Relaxed point defects in FeNi13O14 (P-1)

Each is one defect in a periodic cell, named by the atoms that it adds and removes. Nearby atoms may have rearranged, and its site needn't be the most stable one. Unless it was free, the lattice is the bulk crystal's, which may come from another functional.

One Ni vacancy (Fe4Ni51O56), relaxed in r2SCAN+U:
111
Lattice="4.4265 -3.7457 6.7143 7.4307 3.7572 -6.7438 10.328 1.7125 20.1495" pbc="T T T"
Ni 7.409 3.072 -3.837
O 8.905 2.722 -2.425
Ni 7.418 2.391 -0.984
Ni 10.38 2.386 -1.003
Fe 0.142 0.001 -0.003
Fe 5.787 0.004 -0.009
Ni 8.893 0.008 -0.021
O 5.931 2.003 0.461
O 8.892 2.048 0.462
O 7.392 -0.321 1.392
O 10.385 -0.321 1.384
O 1.373 -0.344 1.491
O 4.545 -0.343 1.479
Ni 7.412 1.711 1.914
Ni 10.372 1.715 1.905
O 10.375 3.759 2.365
Ni 2.959 -0.664 2.816
Ni 5.932 -0.686 2.898
Ni 8.886 -0.677 2.865
O 5.933 1.368 3.344
O 8.888 1.365 3.337
O 11.854 1.378 3.333
Ni 11.863 3.419 3.806
O 4.43 -1.02 4.312
O 7.406 -1.03 4.306
O 10.36 -1.013 4.301
Ni 4.442 1.013 4.782
Ni 7.401 1.016 4.787
Ni 10.368 1.026 4.777
Ni 13.331 1.019 4.76
O 10.407 3.089 5.221
O 13.34 3.076 5.254
Ni 5.954 -1.38 5.77
Ni 8.837 -1.386 5.765
O 8.893 0.639 6.2
O 14.808 0.632 6.196
O 5.904 0.692 6.224
O 11.841 0.686 6.218
Ni 11.844 2.737 6.697
O 4.432 -1.748 7.19
O 7.388 -1.573 7.225
Ni 4.434 0.332 7.67
Ni 10.352 0.339 7.658
Ni 13.319 0.346 7.651
Ni 7.39 0.367 7.676
O 10.347 2.399 8.14
O 13.28 2.386 8.173
Ni 5.949 -2.048 8.613
Ni 8.829 -2.046 8.607
O 5.892 0.005 9.119
O 8.885 0.016 9.106
O 11.837 0.001 9.088
Ni 8.863 2.052 9.602
Ni 11.825 2.056 9.588
Ni 14.791 2.056 9.581
O 7.384 -2.389 10.069
O 14.799 4.11 10.057
Ni 7.394 -0.335 10.535
Ni 10.359 -0.336 10.533
Ni 13.323 -0.327 10.527
O 10.365 1.713 11.018
O 13.313 1.716 11.029
O 16.277 1.728 11.02
Ni 13.316 3.759 11.489
Ni 16.276 3.764 11.48
O 8.904 -0.682 11.945
O 11.843 -0.671 11.98
Ni 17.762 1.39 12.45
Ni 8.867 1.351 12.462
Ni 11.823 1.386 12.467
Ni 14.795 1.383 12.457
O 14.796 3.427 12.932
O 17.756 3.472 12.932
Fe 7.377 -1.021 13.431
Ni 10.342 -1.014 13.426
Fe 13.306 -1.007 13.421
O 10.353 1.026 13.913
O 16.273 1.043 13.89
O 7.364 1.078 13.937
O 13.306 1.097 13.912
Ni 13.307 3.089 14.396
Ni 16.269 3.083 14.378
O 8.84 -1.357 14.871
O 11.78 -1.347 14.907
Ni 14.783 0.71 15.348
Ni 17.746 0.703 15.332
Ni 8.856 0.701 15.351
Ni 11.814 0.705 15.355
O 11.827 2.737 15.826
O 17.754 2.742 15.807
O 14.783 2.753 15.819
Ni 10.325 -1.692 16.319
O 10.324 0.35 16.793
O 13.299 0.361 16.783
O 16.26 0.352 16.775
Ni 16.278 2.402 17.231
Ni 19.228 2.406 17.243
Ni 13.297 2.382 17.321
O 11.798 -2.044 17.746
Ni 11.854 0.018 18.245
Ni 14.734 0.02 18.239
O 14.884 2.061 18.646
O 20.721 2.05 18.716
O 11.712 2.06 18.659
O 17.729 2.051 18.724
O 13.295 -0.455 19.627
O 16.251 -0.28 19.662
Ni 11.847 -0.642 21.087
Ni 14.729 -0.648 21.082
O 13.277 -0.998 22.546
Ni 14.751 -1.341 23.954
